Relaxed structures: Fm-3m TaN(100) on P4/mmm TiAlN2(001) [rock salt (100)]

8 cells of TaN(100) on 9 of TiAlN2(001), with [010] along [100]; the film is strained by −0.1% and −0.1% in the plane and +0.3% along its normal. The learned potential PET-MAD placed the film on the substrate, for up to three pairs of terminations. DFT then relaxed up to 6 Å on each side of the interface, with the rest of the substrate held and the rest of the film rigid, and the same atoms of each slab alone.

The interface (27 Al, 102 N, 48 Ta and 27 Ti atoms), relaxed in r2SCAN+rVV10:
204
Lattice="8.7701 0 0 0 8.7701 0 0 0 38.4" pbc="T T F"
N 1.457 1.462 6.9
N 4.38 1.462 6.9
N 7.304 1.462 6.9
N 1.457 4.386 6.9
N 4.38 4.386 6.9
N 7.304 4.386 6.9
N 1.457 7.309 6.9
N 4.38 7.309 6.9
N 7.304 7.309 6.9
Al 0 0.003 6.987
Al 2.923 0.003 6.987
Al 5.846 0.003 6.987
Al 0 2.926 6.987
Al 2.923 2.926 6.987
Al 5.846 2.926 6.987
Al 0 5.849 6.987
Al 2.923 5.849 6.987
Al 5.846 5.849 6.987
N -0.001 0 9.065
N 2.923 0 9.065
N 5.846 0 9.065
Ti 1.461 1.462 9.058
Ti 4.385 1.462 9.058
Ti 7.308 1.462 9.058
N -0.001 2.923 9.065
N 2.923 2.923 9.065
N 5.846 2.923 9.065
Ti 1.461 4.385 9.058
Ti 4.385 4.385 9.058
Ti 7.308 4.385 9.058
N -0.001 5.846 9.065
N 2.923 5.846 9.065
N 5.846 5.846 9.065
Ti 1.461 7.308 9.058
Ti 4.385 7.308 9.058
Ti 7.308 7.308 9.058
Al 0 0 11.143
Al 2.923 0 11.143
Al 5.847 0 11.143
N 1.462 1.462 11.143
N 4.385 1.462 11.143
N 7.308 1.462 11.143
Al 0 2.923 11.143
Al 2.923 2.923 11.143
Al 5.847 2.923 11.143
N 1.462 4.385 11.143
N 4.385 4.385 11.143
N 7.308 4.385 11.143
Al 0 5.847 11.143
Al 2.923 5.847 11.143
Al 5.847 5.847 11.143
N 1.462 7.308 11.143
N 4.385 7.308 11.143
N 7.308 7.308 11.143
N 0 2.928 13.204
N 2.92 2.926 13.219
N 5.849 2.926 13.22
N 0 5.847 13.217
N 2.919 5.846 13.204
N 5.851 5.846 13.205
N 0 8.766 13.204
N 2.921 8.767 13.22
N 5.849 8.768 13.22
Ti 1.45 1.462 13.256
Ti 4.385 1.463 13.265
Ti 7.32 1.462 13.256
Ti 1.464 4.383 13.268
Ti 4.384 4.396 13.256
Ti 7.306 4.383 13.267
Ti 1.463 7.31 13.268
Ti 4.384 7.296 13.255
Ti 7.306 7.31 13.267
N 1.459 1.462 15.304
N 4.383 1.464 15.287
N 7.312 1.461 15.303
N 1.45 4.395 15.334
N 4.385 4.39 15.305
N 7.319 4.394 15.334
N 1.452 7.297 15.333
N 4.385 7.302 15.303
N 7.317 7.299 15.332
Al 2.897 2.949 15.425
Al 5.873 2.95 15.422
Al 8.769 5.847 15.427
Al 2.9 8.745 15.421
Al 5.871 8.744 15.419
Al -0.001 0.061 15.471
Al 0 2.86 15.471
Al 2.984 5.845 15.473
Al 5.785 5.846 15.469
Ti 4.392 1.462 17.303
N 0 0.007 17.407
N 2.944 0.019 17.356
N 5.825 0.02 17.357
N 0 2.91 17.408
N 2.942 2.903 17.365
N 5.829 2.902 17.365
N 2.932 5.846 17.41
N 5.835 5.846 17.405
Ti 1.471 4.367 17.545
Ti 7.292 4.367 17.543
N 8.769 5.851 17.512
Ti 1.48 7.324 17.538
Ti 7.288 7.323 17.541
Ti 1.452 1.46 17.942
Ti 7.32 1.458 17.949
Ti 4.386 4.398 17.944
Ti 4.387 7.3 17.944
Ta 8.757 5.81 19.762
N 2.166 1.452 19.964
N 6.569 1.451 19.973
N 4.371 3.65 19.96
N 4.375 8.02 19.971
Ta 2.171 3.677 20.335
Ta 6.564 3.654 20.331
Ta 2.165 8.006 20.343
Ta 6.585 8.023 20.334
Ta 4.332 1.44 20.441
Ta 8.768 1.433 20.466
N 8.751 3.704 20.513
N 2.112 5.842 20.492
Ta 4.372 5.84 20.47
N 6.63 5.838 20.488
N 8.761 7.94 20.456
Ta 2.189 1.417 22.325
Ta 6.553 1.425 22.321
Ta 4.372 3.63 22.317
Ta 4.375 8.04 22.332
N 8.737 5.883 22.48
N 4.379 1.454 22.613
N 2.183 3.606 22.572
N 6.574 3.608 22.581
Ta 0.012 3.716 22.625
Ta 2.114 5.779 22.623
Ta 6.558 5.768 22.597
N 2.185 7.993 22.613
N 6.574 7.995 22.62
Ta 0.006 8.075 22.558
N 8.754 1.508 22.654
N 4.351 5.838 22.656
N 6.584 1.53 24.554
N 2.214 1.568 24.553
N 4.249 3.621 24.556
N 4.353 8.021 24.583
Ta 0.127 5.709 24.721
N 6.726 5.948 24.744
N 8.718 7.884 24.723
Ta 0.049 1.337 24.827
N 8.608 3.505 24.762
Ta 2.08 3.751 24.823
Ta 4.518 5.768 24.819
N 2.33 5.988 24.758
Ta 4.404 1.464 24.882
Ta 6.432 3.724 24.855
Ta 2.159 8.176 24.886
Ta 6.519 8.157 24.903
Ta 2.161 1.353 26.855
Ta 6.546 1.353 26.855
Ta 4.354 3.545 26.855
Ta 8.739 3.545 26.855
Ta 2.161 5.738 26.855
Ta 6.546 5.738 26.855
Ta 4.354 7.93 26.855
Ta 8.739 7.93 26.855
N 4.346 1.348 27.064
N 8.732 1.348 27.064
N 2.154 3.541 27.064
N 6.539 3.541 27.064
N 4.346 5.734 27.064
N 8.732 5.734 27.064
N 2.154 7.926 27.064
N 6.539 7.926 27.064
N 2.214 1.397 29.067
N 6.599 1.397 29.067
N 0.021 3.59 29.067
N 4.406 3.59 29.067
N 2.214 5.782 29.067
N 6.599 5.782 29.067
N 0.021 7.975 29.067
N 4.406 7.975 29.067
Ta 0.022 1.396 29.321
Ta 4.407 1.396 29.321
Ta 2.215 3.588 29.321
Ta 6.6 3.588 29.321
Ta 0.022 5.781 29.321
Ta 4.407 5.781 29.321
Ta 2.215 7.973 29.321
Ta 6.6 7.973 29.321
Ta 2.158 1.351 31.245
Ta 6.543 1.351 31.245
Ta 4.351 3.543 31.245
Ta 8.736 3.543 31.245
Ta 2.158 5.736 31.245
Ta 6.543 5.736 31.245
Ta 4.351 7.928 31.245
Ta 8.736 7.928 31.245
N 4.352 1.353 31.607
N 8.737 1.353 31.607
N 2.16 3.546 31.607
N 6.545 3.546 31.607
N 4.352 5.738 31.607
N 8.737 5.738 31.607
N 2.16 7.931 31.607
N 6.545 7.931 31.607

The strained slab of Fm-3m TaN(100) alone (48 N and 48 Ta atoms), relaxed in r2SCAN+rVV10:
96
Lattice="8.7701 0 0 0 8.7701 0 0 0 25.6" pbc="T T F"
N 2.365 1.603 7.048
N 6.75 1.603 7.048
N 0.17 3.771 7.048
N 4.555 3.772 7.048
N 2.365 5.988 7.048
N 6.75 5.988 7.048
N 0.17 8.157 7.048
N 4.555 8.157 7.048
Ta 0.175 1.58 7.443
Ta 4.559 1.579 7.443
Ta 0.174 5.964 7.443
Ta 4.56 5.965 7.443
Ta 2.364 3.8 7.453
Ta 6.748 3.799 7.453
Ta 2.363 8.184 7.453
Ta 6.749 8.185 7.453
Ta 2.328 1.491 9.357
Ta 6.713 1.491 9.357
Ta 0.163 3.84 9.359
Ta 4.548 3.84 9.359
Ta 2.329 5.876 9.357
Ta 6.714 5.876 9.357
Ta 0.163 8.225 9.359
Ta 4.548 8.225 9.359
N 0.141 1.649 9.568
N 4.527 1.649 9.568
N 2.36 3.69 9.574
N 6.745 3.69 9.574
N 0.142 6.034 9.568
N 4.527 6.034 9.568
N 2.36 8.075 9.574
N 6.745 8.075 9.574
N 2.354 1.562 11.581
N 6.739 1.562 11.581
N 0.207 3.846 11.562
N 4.592 3.846 11.562
N 2.354 5.947 11.581
N 6.739 5.947 11.581
N 0.207 8.232 11.562
N 4.592 8.231 11.562
Ta 0.161 1.672 11.843
Ta 4.546 1.671 11.843
Ta 2.408 3.745 11.827
Ta 6.793 3.745 11.827
Ta 0.161 6.057 11.843
Ta 4.546 6.056 11.843
Ta 2.408 8.13 11.827
Ta 6.793 8.13 11.827
Ta 2.183 1.417 13.804
Ta 6.568 1.417 13.804
Ta 4.375 3.61 13.804
Ta 8.761 3.61 13.804
Ta 2.183 5.802 13.804
Ta 6.568 5.802 13.804
Ta 4.375 7.995 13.804
Ta 8.761 7.995 13.804
N 4.368 1.413 14.013
N 8.754 1.413 14.013
N 2.176 3.605 14.013
N 6.561 3.605 14.013
N 4.368 5.798 14.013
N 8.754 5.798 14.013
N 2.176 7.99 14.013
N 6.561 7.99 14.013
N 2.236 1.462 16.017
N 6.621 1.462 16.017
N 0.043 3.654 16.017
N 4.428 3.654 16.017
N 2.236 5.847 16.017
N 6.621 5.847 16.017
N 0.043 8.039 16.017
N 4.428 8.039 16.017
Ta 0.044 1.46 16.27
Ta 4.429 1.46 16.27
Ta 2.237 3.653 16.27
Ta 6.622 3.653 16.27
Ta 0.044 5.845 16.27
Ta 4.429 5.845 16.27
Ta 2.237 8.038 16.27
Ta 6.622 8.038 16.27
Ta 2.18 1.415 18.194
Ta 6.565 1.415 18.194
Ta 4.373 3.608 18.194
Ta 8.758 3.608 18.194
Ta 2.18 5.8 18.194
Ta 6.565 5.8 18.194
Ta 4.373 7.993 18.194
Ta 8.758 7.993 18.194
N 4.374 1.417 18.556
N 8.759 1.417 18.556
N 2.182 3.61 18.556
N 6.567 3.61 18.556
N 4.374 5.802 18.556
N 8.759 5.802 18.556
N 2.182 7.995 18.556
N 6.567 7.995 18.556

The interface (27 Al, 102 N, 48 Ta and 27 Ti atoms), relaxed in r2SCAN+rVV10:
204
Lattice="8.7701 0 0 0 8.7701 0 0 0 38.4" pbc="T T F"
N 2.918 -0.001 6.989
N 5.842 -0.001 6.989
N 8.765 -0.001 6.989
Ti 1.457 1.46 7.038
Ti 4.38 1.46 7.038
Ti 7.303 1.46 7.038
N 2.918 2.923 6.989
N 5.842 2.923 6.989
N 8.765 2.923 6.989
Ti 1.457 4.384 7.038
Ti 4.38 4.384 7.038
Ti 7.303 4.384 7.038
N 2.918 5.846 6.989
N 5.842 5.846 6.989
N 8.765 5.846 6.989
Ti 1.457 7.307 7.038
Ti 4.38 7.307 7.038
Ti 7.303 7.307 7.038
Al 0 0 9.045
Al 2.924 0 9.045
Al 5.847 0 9.045
N 1.46 1.462 9.046
N 4.384 1.462 9.046
N 7.307 1.462 9.046
Al 0 2.924 9.045
Al 2.924 2.924 9.045
Al 5.847 2.924 9.045
N 1.46 4.385 9.046
N 4.384 4.385 9.046
N 7.307 4.385 9.046
Al 0 5.847 9.045
Al 2.924 5.847 9.045
Al 5.847 5.847 9.045
N 1.46 7.309 9.046
N 4.384 7.309 9.046
N 7.307 7.309 9.046
N 0 0 11.125
N 2.923 0 11.125
N 5.847 0 11.125
Ti 1.462 1.462 11.125
Ti 4.385 1.462 11.125
Ti 7.308 1.462 11.125
N 0 2.923 11.125
N 2.923 2.923 11.125
N 5.847 2.923 11.125
Ti 1.462 4.385 11.125
Ti 4.385 4.385 11.125
Ti 7.308 4.385 11.125
N 0 5.847 11.125
N 2.923 5.847 11.125
N 5.847 5.847 11.125
Ti 1.462 7.308 11.125
Ti 4.385 7.308 11.125
Ti 7.308 7.308 11.125
Al 2.918 0.001 13.249
Al 5.846 0 13.234
N 1.468 1.457 13.215
N 4.388 1.459 13.225
N 7.304 1.458 13.213
Al 0.006 2.929 13.215
Al 5.846 2.929 13.248
N 1.462 4.385 13.194
N 4.39 4.379 13.215
N 7.304 4.391 13.215
Al 2.917 5.841 13.215
Al 5.847 5.841 13.248
N 1.456 7.313 13.216
N 4.389 7.313 13.213
N 7.305 7.311 13.225
Al 0.006 8.769 13.249
Al 2.924 2.923 13.257
Al 0 5.847 13.256
N 0.009 2.932 15.236
N 2.915 5.838 15.236
N 2.918 0.021 15.308
N 5.847 0 15.306
Ti 4.414 1.435 15.331
N 2.944 2.902 15.321
N 5.827 2.929 15.308
N 5.866 5.842 15.307
N 8.749 5.868 15.321
Ti 7.28 7.334 15.33
N 0.005 8.749 15.308
Ti 1.415 1.498 15.368
Ti 7.334 1.489 15.367
Ti 7.346 4.338 15.368
Ti 1.461 4.386 15.383
Ti 4.348 4.431 15.367
Ti 1.509 7.271 15.371
Ti 4.357 7.283 15.369
N 1.464 4.383 17.295
Al 0.006 0.003 17.394
Al 5.847 0 17.436
N 1.446 1.41 17.412
N 7.322 1.471 17.391
Al 5.851 2.933 17.401
N 4.433 4.401 17.407
N 7.26 4.37 17.408
Al 5.843 5.837 17.399
N 4.372 7.298 17.392
N 1.476 7.361 17.413
Al 2.915 8.768 17.401
N 4.44 1.413 17.567
Al 2.942 2.906 17.584
Al 8.753 5.864 17.591
N 7.252 7.359 17.569
Al 0.052 2.975 17.664
Al 2.873 5.791 17.666
N 0.271 3.202 19.537
N 2.647 5.568 19.542
N 2.529 1.064 20.298
N 6.957 1.073 20.327
N 4.765 3.336 20.274
N 6.928 5.441 20.27
N 0.389 7.706 20.309
N 4.729 7.705 20.328
Ta 2.46 3.399 20.368
Ta 0.47 5.379 20.368
Ta 4.679 1.218 20.454
Ta 0.41 1.303 20.479
Ta 7.121 3.355 20.478
Ta 4.574 5.426 20.479
Ta 2.514 7.476 20.469
Ta 7.011 7.557 20.454
Ta 2.532 5.486 22.449
Ta 2.579 1.171 22.481
Ta 6.83 1.191 22.486
Ta 4.732 3.119 22.463
Ta 0.362 3.27 22.456
Ta 6.9 5.602 22.471
Ta 4.771 7.51 22.491
Ta 0.279 7.562 22.479
N 0.34 1.023 22.605
N 6.915 3.399 22.609
N 4.742 5.311 22.619
N 2.53 7.733 22.601
N 4.713 0.909 22.651
N 2.572 3.305 22.653
N 0.315 5.444 22.652
N 6.906 7.811 22.657
N 2.568 5.524 24.627
N 2.591 1.139 24.651
N 6.979 1.154 24.664
N 0.362 3.275 24.651
N 4.752 3.276 24.658
N 6.967 5.544 24.651
N 0.37 7.669 24.657
N 4.761 7.675 24.673
Ta 0.41 1.089 24.909
Ta 4.792 1.092 24.919
Ta 2.571 3.357 24.927
Ta 6.942 3.36 24.909
Ta 0.4 5.474 24.923
Ta 4.773 5.482 24.883
Ta 2.567 7.725 24.908
Ta 6.96 7.74 24.93
Ta 2.374 0.94 26.885
Ta 6.759 0.94 26.885
Ta 0.181 3.132 26.885
Ta 4.566 3.132 26.885
Ta 2.374 5.325 26.885
Ta 6.759 5.325 26.885
Ta 0.181 7.517 26.885
Ta 4.566 7.517 26.885
N 0.174 0.935 27.094
N 4.559 0.935 27.094
N 2.366 3.128 27.094
N 6.752 3.128 27.094
N 0.174 5.32 27.094
N 4.559 5.32 27.094
N 2.366 7.513 27.094
N 6.752 7.513 27.094
N 2.426 0.984 29.098
N 6.811 0.984 29.098
N 0.234 3.177 29.098
N 4.619 3.177 29.098
N 2.426 5.369 29.098
N 6.811 5.369 29.098
N 0.234 7.562 29.098
N 4.619 7.562 29.098
Ta 0.235 0.983 29.352
Ta 4.62 0.983 29.352
Ta 2.427 3.175 29.352
Ta 6.812 3.175 29.352
Ta 0.235 5.368 29.352
Ta 4.62 5.368 29.352
Ta 2.427 7.56 29.352
Ta 6.812 7.56 29.352
Ta 2.371 0.938 31.276
Ta 6.756 0.938 31.276
Ta 0.178 3.13 31.276
Ta 4.563 3.13 31.276
Ta 2.371 5.323 31.276
Ta 6.756 5.323 31.276
Ta 0.178 7.515 31.276
Ta 4.563 7.515 31.276
N 0.18 0.94 31.637
N 4.565 0.94 31.637
N 2.372 3.132 31.637
N 6.757 3.132 31.637
N 0.18 5.325 31.637
N 4.565 5.325 31.637
N 2.372 7.518 31.637
N 6.757 7.518 31.637
